Relaxed structures from a DFT study of CHCHCH adsorbed on Mo(110)

They can include metastable forms and reference structures, such as a clean host or a free molecule. Learned potentials proposed many of the starting structures, and made any amorphous part.

A slab (C3H3Mo64), relaxed in rev-vdW-DF2 with the first 32 atoms held:
70
Lattice="10.9074 0 0 -3.6358 10.2836 0 0 0 22.5" pbc="T T F"
Mo 0 0 6
Mo 2.727 0 6
Mo 5.454 0 6
Mo 8.181 0 6
Mo -0.909 2.571 6
Mo 1.818 2.571 6
Mo 4.545 2.571 6
Mo 7.272 2.571 6
Mo -1.818 5.142 6
Mo 0.909 5.142 6
Mo 3.636 5.142 6
Mo 6.363 5.142 6
Mo -2.727 7.713 6
Mo 0 7.713 6
Mo 2.727 7.713 6
Mo 5.454 7.713 6
Mo 0.909 1.285 8.226
Mo 3.636 1.285 8.226
Mo 6.363 1.285 8.226
Mo 9.089 1.285 8.226
Mo 0 3.856 8.226
Mo 2.727 3.856 8.226
Mo 5.454 3.856 8.226
Mo 8.181 3.856 8.226
Mo -0.909 6.427 8.226
Mo 1.818 6.427 8.226
Mo 4.545 6.427 8.226
Mo 7.272 6.427 8.226
Mo -1.818 8.998 8.226
Mo 0.909 8.998 8.226
Mo 3.636 8.998 8.226
Mo 6.363 8.998 8.226
Mo -2.722 7.739 10.432
Mo 1.813 10.258 10.433
Mo 2.726 0.002 10.465
Mo 10.902 0.01 10.453
Mo 1.815 2.572 10.459
Mo 4.544 2.561 10.459
Mo 7.259 2.585 10.496
Mo 9.989 2.578 10.479
Mo 0.912 5.141 10.459
Mo 3.645 5.135 10.479
Mo 6.376 5.128 10.496
Mo -1.817 5.152 10.459
Mo 0.002 7.711 10.465
Mo 2.732 7.703 10.453
Mo 5.452 7.715 10.459
Mo 4.546 10.281 10.458
Mo 6.364 1.246 12.588
Mo 9.165 1.238 12.605
Mo 0.913 1.292 12.611
Mo 3.614 1.294 12.589
Mo 2.764 3.848 12.617
Mo -0.039 3.865 12.617
Mo -0.887 6.419 12.589
Mo 1.814 6.42 12.61
Mo 4.47 6.473 12.606
Mo 7.272 6.468 12.588
Mo -1.827 9 12.58
Mo 0.918 8.997 12.58
Mo 3.639 8.997 12.6
Mo 6.359 8.999 12.6
Mo 8.257 3.822 12.769
Mo 5.376 3.89 12.768
C 6.794 2.631 14.117
C 6.836 5.083 14.115
H 6.751 1.725 14.773
C 6.814 3.857 14.831
H 6.877 5.99 14.769
H 6.813 3.859 15.93

A slab (C3H3Mo64), relaxed in rev-vdW-DF2 with the first 32 atoms held:
70
Lattice="10.9074 0 0 -3.6358 10.2836 0 0 0 22.5" pbc="T T F"
Mo 0 0 6
Mo 2.727 0 6
Mo 5.454 0 6
Mo 8.181 0 6
Mo -0.909 2.571 6
Mo 1.818 2.571 6
Mo 4.545 2.571 6
Mo 7.272 2.571 6
Mo -1.818 5.142 6
Mo 0.909 5.142 6
Mo 3.636 5.142 6
Mo 6.363 5.142 6
Mo -2.727 7.713 6
Mo 0 7.713 6
Mo 2.727 7.713 6
Mo 5.454 7.713 6
Mo 0.909 1.285 8.226
Mo 3.636 1.285 8.226
Mo 6.363 1.285 8.226
Mo 9.089 1.285 8.226
Mo 0 3.856 8.226
Mo 2.727 3.856 8.226
Mo 5.454 3.856 8.226
Mo 8.181 3.856 8.226
Mo -0.909 6.427 8.226
Mo 1.818 6.427 8.226
Mo 4.545 6.427 8.226
Mo 7.272 6.427 8.226
Mo -1.818 8.998 8.226
Mo 0.909 8.998 8.226
Mo 3.636 8.998 8.226
Mo 6.363 8.998 8.226
Mo 4.557 2.592 10.45
Mo 3.663 5.156 10.437
Mo 7.263 10.26 10.435
Mo 2.715 0.005 10.483
Mo 5.451 0.007 10.467
Mo 8.182 0.003 10.457
Mo -0.904 2.574 10.466
Mo 1.84 2.57 10.481
Mo 7.274 2.576 10.456
Mo -1.815 5.146 10.455
Mo 0.928 5.133 10.48
Mo 6.376 5.153 10.464
Mo -2.718 7.707 10.463
Mo -0.001 7.709 10.46
Mo 2.728 7.712 10.46
Mo 5.458 7.715 10.467
Mo 0.828 1.304 12.643
Mo 6.372 1.282 12.608
Mo 9.079 1.278 12.602
Mo 5.428 3.835 12.602
Mo -0.074 3.913 12.632
Mo 8.183 3.857 12.602
Mo 1.823 6.417 12.597
Mo 4.541 6.39 12.591
Mo 7.287 6.436 12.597
Mo -0.9 6.451 12.613
Mo -1.779 9.016 12.633
Mo 0.971 8.959 12.6
Mo 3.646 8.987 12.607
Mo 6.349 9.004 12.583
Mo 3.711 1.227 12.668
Mo 2.727 3.806 12.684
C 2.293 0.614 14.193
C 1.374 2.938 14.156
H 0.635 3.587 14.716
C 1.501 1.653 14.792
H -1.336 9.956 14.794
H 0.914 1.441 15.697

A slab (C3H3Mo64), relaxed in rev-vdW-DF2 with the first 32 atoms held:
70
Lattice="10.9074 0 0 -3.6358 10.2836 0 0 0 22.5" pbc="T T F"
Mo 0 0 6
Mo 2.727 0 6
Mo 5.454 0 6
Mo 8.181 0 6
Mo -0.909 2.571 6
Mo 1.818 2.571 6
Mo 4.545 2.571 6
Mo 7.272 2.571 6
Mo -1.818 5.142 6
Mo 0.909 5.142 6
Mo 3.636 5.142 6
Mo 6.363 5.142 6
Mo -2.727 7.713 6
Mo 0 7.713 6
Mo 2.727 7.713 6
Mo 5.454 7.713 6
Mo 0.909 1.285 8.226
Mo 3.636 1.285 8.226
Mo 6.363 1.285 8.226
Mo 9.089 1.285 8.226
Mo 0 3.856 8.226
Mo 2.727 3.856 8.226
Mo 5.454 3.856 8.226
Mo 8.181 3.856 8.226
Mo -0.909 6.427 8.226
Mo 1.818 6.427 8.226
Mo 4.545 6.427 8.226
Mo 7.272 6.427 8.226
Mo -1.818 8.998 8.226
Mo 0.909 8.998 8.226
Mo 3.636 8.998 8.226
Mo 6.363 8.998 8.226
Mo -0.889 2.587 10.434
Mo 2.722 7.683 10.437
Mo 2.729 0.002 10.461
Mo 10.899 0.009 10.483
Mo 1.826 2.565 10.463
Mo 4.541 2.567 10.454
Mo 7.27 2.565 10.465
Mo 0.908 5.137 10.467
Mo 3.63 5.126 10.464
Mo 6.359 5.138 10.456
Mo 9.087 5.139 10.457
Mo 0.001 7.712 10.459
Mo 5.438 7.694 10.45
Mo 8.173 7.713 10.467
Mo 1.833 10.269 10.48
Mo 4.553 10.263 10.481
Mo 0.902 1.243 12.635
Mo 3.616 1.269 12.612
Mo 6.284 1.337 12.631
Mo 9.045 1.357 12.643
Mo 2.724 3.838 12.597
Mo -0.01 3.868 12.583
Mo 5.453 3.854 12.602
Mo 8.185 3.868 12.602
Mo -0.896 6.423 12.606
Mo 1.851 6.443 12.591
Mo 7.277 6.419 12.609
Mo 4.556 6.458 12.602
Mo -1.76 8.953 12.601
Mo 0.922 8.996 12.597
Mo 6.443 8.946 12.668
Mo 3.682 9.015 12.684
C 10.185 0.203 14.194
C 7.687 0.299 14.153
H 6.83 0.785 14.709
H 0.168 0.509 14.796
C 8.942 0.605 14.79
H 8.945 1.231 15.694

A slab (C3H3Mo64), relaxed in rev-vdW-DF2 with the first 32 atoms held:
70
Lattice="10.9074 0 0 -3.6358 10.2836 0 0 0 22.5" pbc="T T F"
Mo 0 0 6
Mo 2.727 0 6
Mo 5.454 0 6
Mo 8.181 0 6
Mo -0.909 2.571 6
Mo 1.818 2.571 6
Mo 4.545 2.571 6
Mo 7.272 2.571 6
Mo -1.818 5.142 6
Mo 0.909 5.142 6
Mo 3.636 5.142 6
Mo 6.363 5.142 6
Mo -2.727 7.713 6
Mo 0 7.713 6
Mo 2.727 7.713 6
Mo 5.454 7.713 6
Mo 0.909 1.285 8.226
Mo 3.636 1.285 8.226
Mo 6.363 1.285 8.226
Mo 9.089 1.285 8.226
Mo 0 3.856 8.226
Mo 2.727 3.856 8.226
Mo 5.454 3.856 8.226
Mo 8.181 3.856 8.226
Mo -0.909 6.427 8.226
Mo 1.818 6.427 8.226
Mo 4.545 6.427 8.226
Mo 7.272 6.427 8.226
Mo -1.818 8.998 8.226
Mo 0.909 8.998 8.226
Mo 3.636 8.998 8.226
Mo 6.363 8.998 8.226
Mo 0.887 5.14 10.448
Mo -0.014 7.702 10.443
Mo 8.177 7.708 10.446
Mo 0.002 0.004 10.452
Mo 2.723 0.002 10.454
Mo 5.471 0 10.492
Mo 8.187 0.023 10.454
Mo -0.906 2.58 10.466
Mo 1.82 2.578 10.462
Mo 4.551 2.571 10.469
Mo 7.266 2.581 10.454
Mo 6.364 5.133 10.451
Mo 9.081 5.138 10.463
Mo 3.619 5.152 10.483
Mo 2.712 7.716 10.492
Mo 5.462 7.706 10.46
Mo 0.903 1.292 12.606
Mo 3.558 1.337 12.604
Mo 9.082 1.304 12.578
Mo 5.449 3.817 12.597
Mo 8.154 3.835 12.601
Mo 0.02 3.906 12.589
Mo 2.734 3.869 12.607
Mo -0.927 6.436 12.589
Mo 4.593 6.416 12.64
Mo 7.256 6.428 12.599
Mo -1.808 9.01 12.603
Mo 6.403 8.996 12.602
Mo 6.329 1.197 12.687
Mo 1.834 6.503 12.702
Mo 0.804 9.022 12.658
Mo 3.809 9.007 12.659
C 3.278 7.338 14.115
C 2.28 9.781 14.071
C 2.139 8.298 14.396
H 5.803 0.128 14.971
H 3.726 6.94 15.042
H 1.657 8.123 15.369
